Relaxed point defects in CsHf2N3 (P-3m1)

Each is one defect in a periodic cell, named by the atoms that it adds and removes. Nearby atoms may have rearranged, and its site needn't be the most stable one. Unless it was free, the lattice is the bulk crystal's, which may come from another functional.

One N vacancy (Cs12Hf24N35), relaxed in r2SCAN:
71
Lattice="9.9145 5.7242 0 -19.8291 0 0 3.3048 5.7242 9.6825" pbc="T T T"
Cs -16.524 0 0
Cs -6.61 0 0
Cs -14.869 2.865 0.036
Cs -11.567 2.862 0
Cs -4.961 2.863 0.036
Cs -1.652 2.862 0
Cs 0.001 5.72 0.036
Cs -9.915 5.724 0.056
N -13.23 3.81 2.479
N -9.915 3.842 2.538
N -6.599 3.81 2.479
N -3.299 3.816 2.496
N 0 3.828 2.479
N 3.3 3.816 2.497
N -8.284 6.665 2.538
N -4.961 6.673 2.496
N -1.655 6.683 2.496
N 1.655 6.683 2.497
N 4.96 6.674 2.497
N 8.285 6.666 2.538
Hf -11.636 4.732 3.4
Hf -8.194 4.73 3.4
Hf -4.937 4.768 3.429
Hf -1.661 4.788 3.429
Hf 1.66 4.787 3.43
Hf 4.939 4.768 3.43
Hf -6.621 7.627 3.438
Hf -3.316 7.616 3.429
Hf 0.001 7.645 3.438
Hf 3.315 7.618 3.43
Hf 6.62 7.625 3.438
Hf 9.916 7.711 3.4
N -14.872 2.862 4.841
N -11.565 2.865 4.842
N -8.264 2.865 4.841
N -4.957 2.862 4.841
N -13.216 5.724 4.841
N -6.613 5.724 4.842
N -3.305 5.724 4.84
N 0 5.724 4.841
N 3.305 5.724 4.842
N -8.264 8.583 4.841
N 8.264 8.583 4.842
Hf -13.208 3.822 6.245
Hf -6.62 3.823 6.245
Hf -0.001 3.803 6.245
Hf -9.916 3.737 6.282
Hf -16.513 3.833 6.254
Hf -3.315 3.831 6.252
Hf -11.635 6.719 6.282
Hf -8.193 6.717 6.282
Hf -4.939 6.68 6.252
Hf -1.66 6.662 6.252
Hf 1.661 6.66 6.254
Hf 4.937 6.68 6.254
N -11.545 4.784 7.145
N -8.285 4.782 7.145
N -9.914 7.606 7.145
N -14.869 4.775 7.187
N -4.96 4.775 7.186
N -1.655 4.766 7.186
N 1.655 4.765 7.187
N -6.599 7.638 7.204
N -3.3 7.632 7.186
N 0 7.62 7.204
N 3.299 7.633 7.187
N 6.599 7.638 7.204
Cs -9.915 5.724 9.627
Cs -0.001 5.728 9.647
Cs -4.96 8.583 9.647
Cs 4.961 8.585 9.647
